Relaxed structures: F-43m HoNiSb(100) on Fd-3m Si(100)

4 cells of HoNiSb(100) on 5 of Si(100), with [011] along [01-3]; the film is strained by −3.2% and −3.2% in the plane and +1.8% along its normal. The learned potential PET-MAD placed the film on the substrate, for up to three pairs of terminations. DFT then relaxed up to 6 Å on each side of the interface, with the rest of the substrate held and the rest of the film rigid, and the same atoms of each slab alone.

The interface (10 H, 32 Ho, 32 Ni, 32 Sb and 85 Si atoms), relaxed in r2SCAN+rVV10:
191
Lattice="3.8403 7.6806 0 -7.6806 3.8403 0 0 0 64" pbc="T T F"
H -1.918 1.659 7.34
H -5.758 5.5 7.34
H -1.918 5.5 7.34
H 1.923 5.5 7.34
H -1.918 9.34 7.34
H -5.766 3.691 8.49
H -1.926 3.691 8.49
H -5.766 7.531 8.49
H -1.926 7.531 8.49
H 1.915 7.531 8.49
Si -1.921 2.223 8.714
Si -5.761 6.063 8.714
Si -1.92 6.063 8.714
Si 1.92 6.063 8.714
Si -1.921 9.904 8.714
Si -0.001 1.895 10.005
Si -3.842 5.736 10.005
Si -0.001 5.736 10.005
Si -3.842 9.576 10.005
Si -0.001 9.576 10.005
Si -3.84 3.818 11.361
Si 0 3.818 11.361
Si -3.84 7.658 11.361
Si 0 7.658 11.361
Si -3.84 11.498 11.361
Si -5.761 3.842 12.717
Si -1.921 3.842 12.717
Si 1.92 3.842 12.717
Si -1.921 7.683 12.717
Si 1.92 7.683 12.717
Si -1.92 1.92 14.072
Si -5.76 5.76 14.072
Si -1.92 5.76 14.072
Si 1.92 5.76 14.072
Si -1.92 9.601 14.072
Si -3.84 1.92 15.43
Si 0 1.92 15.43
Si -3.84 5.76 15.43
Si 0 5.76 15.43
Si -3.84 9.601 15.43
Si 0 0 16.788
Si -3.84 3.84 16.788
Si 0 3.84 16.788
Si -3.84 7.681 16.788
Si 0 7.681 16.788
Si -5.76 3.84 18.145
Si -1.92 3.84 18.145
Si 1.92 3.84 18.145
Si -1.92 7.681 18.145
Si 1.92 7.681 18.145
Si -1.92 1.92 19.503
Si -5.76 5.76 19.503
Si -1.92 5.76 19.503
Si 1.92 5.76 19.503
Si -1.92 9.601 19.503
Si -3.84 1.92 20.861
Si 0 1.92 20.861
Si -3.84 5.76 20.861
Si 0 5.76 20.861
Si -3.84 9.601 20.861
Si 0 0 22.218
Si -3.84 3.84 22.218
Si 0 3.84 22.218
Si -3.84 7.681 22.218
Si 0 7.681 22.218
Si -5.76 3.84 23.576
Si -1.92 3.84 23.576
Si 1.92 3.84 23.576
Si -1.92 7.681 23.576
Si 1.92 7.681 23.576
Si -1.92 1.92 24.934
Si -5.76 5.76 24.934
Si -1.92 5.76 24.934
Si 1.92 5.76 24.934
Si -1.92 9.601 24.934
Si -3.836 1.95 26.305
Si -0.005 1.973 26.269
Si -3.837 5.684 26.287
Si -0.006 5.829 26.318
Si -3.844 9.552 26.285
Si -0.004 0.014 27.538
Si -0.03 3.896 27.644
Si -3.861 7.578 27.619
Si -3.836 3.815 27.744
Si -0.044 7.766 27.716
Si 1.974 7.736 28.946
Si -5.842 3.819 28.991
Si -5.787 7.584 28.964
Si -1.887 3.82 29.119
Si -2.016 7.753 29.061
Si 2.319 5.732 30.116
Si -2.893 9.645 30.176
Si -1.213 1.879 30.297
Si -6.44 5.726 30.295
Si -1.371 5.852 30.27
Ni -5.783 3.734 31.299
Ni 0.464 5.55 31.451
Ho 1.329 7.701 32.603
Ho -0.823 3.381 32.717
Ho -4.547 5.7 32.815
Sb -3.8 2.76 32.92
Sb -1.566 6.378 33.014
Ho -2.75 9.206 32.966
Sb -7.35 4.474 33.185
Sb 2.038 4.608 33.156
Ni -2.67 4.563 34.497
Ni -0.694 8.382 34.478
Ni 1.15 2.629 34.586
Ni 3.071 6.475 34.604
Ho -3.64 2.636 36.109
Sb -0.77 3.586 36.097
Sb -4.58 5.528 36.104
Sb 1.172 7.448 36.089
Sb -2.678 9.341 36.139
Ho 0.211 0.716 36.218
Ho 2.108 4.553 36.214
Ho -1.697 6.472 36.153
Ni -1.715 1.674 37.733
Ni -5.556 3.594 37.733
Ni 0.205 5.514 37.733
Ni -3.635 7.434 37.733
Sb 0.205 0.714 39.329
Sb -3.635 2.634 39.329
Ho -0.755 3.594 39.329
Sb 2.125 4.554 39.329
Ho -4.595 5.514 39.329
Sb -1.715 6.474 39.329
Ho 1.165 7.434 39.329
Ho -2.675 9.354 39.329
Ni 1.165 2.634 40.925
Ni -2.675 4.554 40.925
Ni 3.085 6.474 40.925
Ni -0.755 8.394 40.925
Ho 0.205 0.714 42.522
Ho -3.635 2.634 42.522
Sb -0.755 3.594 42.522
Ho 2.125 4.554 42.522
Sb -4.595 5.514 42.522
Ho -1.715 6.474 42.522
Sb 1.165 7.434 42.522
Sb -2.675 9.354 42.522
Ni -1.715 1.674 44.118
Ni -5.556 3.594 44.118
Ni 0.205 5.514 44.118
Ni -3.635 7.434 44.118
Sb 0.205 0.714 45.714
Sb -3.635 2.634 45.714
Ho -0.755 3.594 45.714
Sb 2.125 4.554 45.714
Ho -4.595 5.514 45.714
Sb -1.715 6.474 45.714
Ho 1.165 7.434 45.714
Ho -2.675 9.354 45.714
Ni 1.165 2.634 47.31
Ni -2.675 4.554 47.31
Ni 3.085 6.474 47.31
Ni -0.755 8.394 47.31
Ho 0.205 0.714 48.907
Ho -3.635 2.634 48.907
Sb -0.755 3.594 48.907
Ho 2.125 4.554 48.907
Sb -4.595 5.514 48.907
Ho -1.715 6.474 48.907
Sb 1.165 7.434 48.907
Sb -2.675 9.354 48.907
Ni -1.715 1.674 50.503
Ni -5.556 3.594 50.503
Ni 0.205 5.514 50.503
Ni -3.635 7.434 50.503
Sb 0.208 0.71 52.107
Sb -3.645 2.637 52.107
Ho -0.76 3.59 52.101
Sb 2.116 4.558 52.107
Ho -4.597 5.519 52.101
Sb -1.712 6.471 52.107
Ho 1.163 7.439 52.101
Ho -2.68 9.35 52.101
Ni 1.162 2.633 53.698
Ni -2.68 4.554 53.697
Ni 3.081 6.475 53.697
Ni -0.758 8.394 53.698
Ho 0.268 0.679 55.321
Ho -3.713 2.669 55.317
Sb -0.77 3.58 55.319
Ho 2.048 4.59 55.317
Sb -4.594 5.531 55.322
Ho -1.652 6.44 55.321
Sb 1.167 7.451 55.322
Sb -2.69 9.34 55.319
Ni -1.716 1.676 56.627
Ni -3.637 7.436 56.627

The strained slab of F-43m HoNiSb(100) alone (32 Ho, 32 Ni and 32 Sb atoms), relaxed in r2SCAN+rVV10:
96
Lattice="3.8403 7.6806 0 -7.6806 3.8403 0 0 0 38.4" pbc="T T F"
Ni -5.588 3.615 6.793
Ni 0.172 5.535 6.793
Sb 0.171 0.736 8.024
Sb -3.667 2.655 8.024
Sb 2.093 4.575 8.024
Sb -1.749 6.496 8.024
Ho -0.82 3.551 8.06
Ho -4.596 5.601 8.06
Ho 1.165 7.521 8.06
Ho -2.74 9.312 8.06
Ni 1.132 2.655 9.666
Ni -2.708 4.576 9.666
Ni 3.052 6.496 9.666
Ni -0.788 8.416 9.666
Ho 0.182 0.73 11.23
Ho -3.678 2.66 11.23
Sb -0.793 3.606 11.227
Ho 2.082 4.58 11.23
Sb -4.624 5.545 11.227
Ho -1.738 6.49 11.23
Sb 1.137 7.465 11.227
Sb -2.713 9.366 11.227
Ni -1.749 1.695 12.816
Ni -5.589 3.615 12.816
Ni 0.172 5.535 12.816
Ni -3.669 7.455 12.816
Sb 0.172 0.735 14.412
Sb -3.669 2.655 14.412
Ho -0.789 3.615 14.412
Sb 2.092 4.575 14.412
Ho -4.629 5.535 14.412
Sb -1.749 6.495 14.412
Ho 1.132 7.455 14.412
Ho -2.709 9.375 14.412
Ni 1.132 2.655 16.008
Ni -2.709 4.575 16.008
Ni 3.052 6.495 16.008
Ni -0.789 8.415 16.008
Ho 0.172 0.735 17.605
Ho -3.669 2.655 17.605
Sb -0.789 3.615 17.605
Ho 2.092 4.575 17.605
Sb -4.629 5.535 17.605
Ho -1.749 6.495 17.605
Sb 1.132 7.455 17.605
Sb -2.709 9.375 17.605
Ni -1.749 1.695 19.201
Ni -5.589 3.615 19.201
Ni 0.172 5.535 19.201
Ni -3.669 7.455 19.201
Sb 0.172 0.735 20.797
Sb -3.669 2.655 20.797
Ho -0.789 3.615 20.797
Sb 2.092 4.575 20.797
Ho -4.629 5.535 20.797
Sb -1.749 6.495 20.797
Ho 1.132 7.455 20.797
Ho -2.709 9.375 20.797
Ni 1.132 2.655 22.394
Ni -2.709 4.575 22.394
Ni 3.052 6.495 22.394
Ni -0.789 8.415 22.394
Ho 0.172 0.735 23.99
Ho -3.669 2.655 23.99
Sb -0.789 3.615 23.99
Ho 2.092 4.575 23.99
Sb -4.629 5.535 23.99
Ho -1.749 6.495 23.99
Sb 1.132 7.455 23.99
Sb -2.709 9.375 23.99
Ni -1.749 1.695 25.586
Ni -5.589 3.615 25.586
Ni 0.172 5.535 25.586
Ni -3.669 7.455 25.586
Sb 0.174 0.731 27.19
Sb -3.678 2.658 27.19
Ho -0.794 3.611 27.185
Sb 2.082 4.579 27.19
Ho -4.63 5.54 27.184
Sb -1.746 6.492 27.19
Ho 1.13 7.46 27.184
Ho -2.714 9.371 27.185
Ni 1.128 2.654 28.781
Ni -2.713 4.576 28.78
Ni 3.047 6.496 28.78
Ni -0.792 8.415 28.781
Ho 0.235 0.7 30.404
Ho -3.746 2.69 30.4
Sb -0.803 3.601 30.403
Ho 2.014 4.611 30.4
Sb -4.627 5.552 30.405
Ho -1.686 6.461 30.404
Sb 1.133 7.472 30.405
Sb -2.723 9.361 30.403
Ni -1.75 1.697 31.711
Ni -3.67 7.457 31.711
